Relaxed structures: Imm2 Cu2SnTe3(010) on I4/m Ti5Se4(100)

4 cells of Cu2SnTe3(010) on 3 of Ti5Se4(100), with [201] along [01-1]; the film is strained by −0.9% and −3.1% in the plane and +1.7% along its normal. The learned potential PET-MAD placed the film on the substrate, for up to three pairs of terminations. DFT then relaxed up to 6 Å on each side of the interface, with the rest of the substrate held and the rest of the film rigid, and the same atoms of each slab alone.

The interface (16 Cu, 36 Se, 8 Sn, 24 Te and 45 Ti atoms), relaxed in r2SCAN+rVV10:
129
Lattice="3.4847 9.658 0 -10.4541 0 0 0 0 40.96" pbc="T T F"
Se -8.715 4.248 6.71
Se -5.23 4.248 6.71
Se -1.746 4.248 6.71
Ti -6.974 5.902 7.634
Ti -3.489 5.902 7.634
Ti -0.004 5.902 7.634
Ti -6.973 3.107 8.239
Ti -3.488 3.107 8.239
Ti -0.003 3.107 8.239
Se -5.232 7.446 8.742
Se -1.747 7.446 8.742
Se 1.738 7.446 8.742
Ti -8.715 4.814 9.373
Ti -5.23 4.814 9.373
Ti -1.745 4.814 9.373
Se -8.716 2.139 9.875
Se -5.231 2.139 9.875
Se -1.746 2.139 9.875
Ti -6.974 6.719 10.569
Ti -3.489 6.719 10.569
Ti -0.005 6.719 10.569
Ti -6.973 3.562 11.202
Ti -3.488 3.562 11.202
Ti -0.003 3.562 11.202
Se -6.97 9.093 11.535
Se -3.486 9.093 11.535
Se -0.001 9.093 11.535
Se -5.232 5.388 11.969
Se -1.747 5.388 11.969
Se 1.737 5.388 11.969
Ti -8.711 1.233 12.284
Ti -5.227 1.233 12.284
Ti -1.742 1.233 12.284
Ti -5.227 7.787 12.912
Ti -1.742 7.787 12.912
Ti 1.742 7.787 12.912
Se -6.969 2.633 13.596
Se -3.485 2.633 13.596
Se 0 2.633 13.596
Ti -6.969 0 14.152
Ti -3.485 0 14.152
Ti 0 0 14.152
Se -6.969 7.025 14.707
Se -3.485 7.025 14.707
Se 0 7.025 14.707
Ti -8.712 1.871 15.391
Ti -5.227 1.871 15.391
Ti -1.742 1.871 15.391
Ti -5.226 8.426 16.011
Ti -1.746 8.428 16.003
Ti 1.74 8.382 16.049
Se -8.712 4.275 16.335
Se -1.764 4.284 16.322
Se -5.226 4.274 16.359
Se -0.012 0.541 16.744
Se -6.969 0.557 16.753
Se -3.484 0.554 16.766
Ti -3.498 6.047 17.088
Ti -7.026 6.078 17.149
Ti 0.039 6.071 17.137
Ti -0.05 2.94 17.644
Ti -6.947 2.936 17.693
Ti -3.482 2.938 17.739
Se -5.199 7.427 18.372
Se -1.787 7.407 18.354
Se 1.731 7.529 18.539
Ti -1.767 4.825 18.972
Ti -5.201 4.855 19.014
Ti 1.679 4.853 18.974
Se -8.766 2.195 19.3
Se -5.252 2.231 19.538
Se -1.676 2.195 19.517
Ti -6.808 6.749 20.248
Ti -0.182 6.812 20.253
Ti -3.53 6.843 20.396
Ti -7.139 3.647 20.689
Ti -3.44 3.517 20.831
Ti 0.158 3.594 20.859
Se 1.701 5.662 21.524
Te -1.666 8.812 21.476
Se -1.753 5.252 21.575
Se -5.245 5.092 21.7
Te -5.417 8.513 21.757
Te -8.434 2.273 22.582
Te -2.644 1.84 23.022
Cu -6.748 4.082 23.333
Cu -3.349 7.899 23.261
Cu -0.048 9.088 23.361
Cu -0.23 2.361 23.711
Sn -6.948 7.296 24.845
Sn -0.2 4.914 24.884
Sn -7.121 0.142 25.055
Te -2.984 5.924 25.145
Te 0.634 7.711 25.306
Sn -3.621 3.137 25.367
Te -9.971 0.519 25.474
Te -6.418 3.036 25.571
Cu -0.238 8.962 27.447
Te 0.588 4.162 27.544
Cu -3.748 6.632 27.527
Te -2.777 1.673 27.617
Cu -0.253 1.774 27.581
Te -6.294 6.59 27.573
Te -2.776 8.985 27.626
Cu -7.33 4.279 27.658
Te -9.736 0.477 29.49
Te -6.252 2.891 29.49
Te -2.767 5.306 29.49
Te 0.718 7.72 29.49
Cu -7.213 0.559 29.611
Cu -3.728 2.974 29.611
Cu -0.243 5.388 29.611
Cu -7.213 7.803 29.611
Te -2.962 1.934 31.816
Te 0.522 4.349 31.816
Te -6.447 6.763 31.816
Te -2.962 9.178 31.816
Sn -0.145 1.607 31.896
Sn -7.115 4.021 31.896
Sn -3.63 6.436 31.896
Sn -0.145 8.85 31.896
Cu -7.483 0.941 33.606
Cu -3.999 3.355 33.606
Cu -0.514 5.77 33.606
Cu -7.483 8.184 33.606
Te -9.856 0.647 34.359
Te -6.372 3.061 34.359
Te -2.887 5.476 34.359
Te 0.598 7.89 34.359

The strained slab of Imm2 Cu2SnTe3(010) alone (16 Cu, 8 Sn and 24 Te atoms), relaxed in r2SCAN+rVV10:
48
Lattice="3.4847 9.658 0 -10.4541 0 0 0 0 25.6" pbc="T T F"
Te -2.893 1.822 7.029
Te 0.592 4.237 7.029
Te -6.377 6.651 7.029
Te -2.893 9.066 7.029
Cu -0.531 2.134 7.807
Cu -7.5 4.548 7.808
Cu -4.015 6.963 7.808
Cu -0.531 9.378 7.807
Sn -7.143 0.389 9.472
Sn -3.658 2.804 9.472
Sn -0.174 5.218 9.472
Sn -7.143 7.633 9.472
Te -9.96 0.715 9.593
Te -6.476 3.13 9.593
Te -2.991 5.544 9.593
Te 0.494 7.959 9.593
Cu -0.285 1.754 11.791
Cu -7.254 4.169 11.791
Cu -3.769 6.583 11.791
Cu -0.284 8.997 11.791
Te -2.808 1.669 11.865
Te 0.677 4.084 11.865
Te -6.293 6.499 11.865
Te -2.808 8.913 11.865
Te -9.764 0.449 13.739
Te -6.279 2.864 13.739
Te -2.795 5.278 13.739
Te 0.69 7.693 13.739
Cu -7.24 0.532 13.86
Cu -3.756 2.946 13.86
Cu -0.271 5.361 13.86
Cu -7.24 7.775 13.86
Sn -0.173 1.579 16.145
Te -2.99 1.907 16.064
Sn -7.142 3.994 16.145
Te 0.495 4.321 16.064
Sn -3.658 6.408 16.145
Te -6.475 6.736 16.064
Sn -0.173 8.823 16.145
Te -2.99 9.15 16.064
Cu -7.511 0.913 17.855
Cu -4.026 3.328 17.855
Cu -0.542 5.742 17.855
Cu 2.943 8.157 17.855
Te -9.884 0.619 18.608
Te -6.399 3.034 18.608
Te -2.915 5.448 18.608
Te 0.57 7.863 18.608
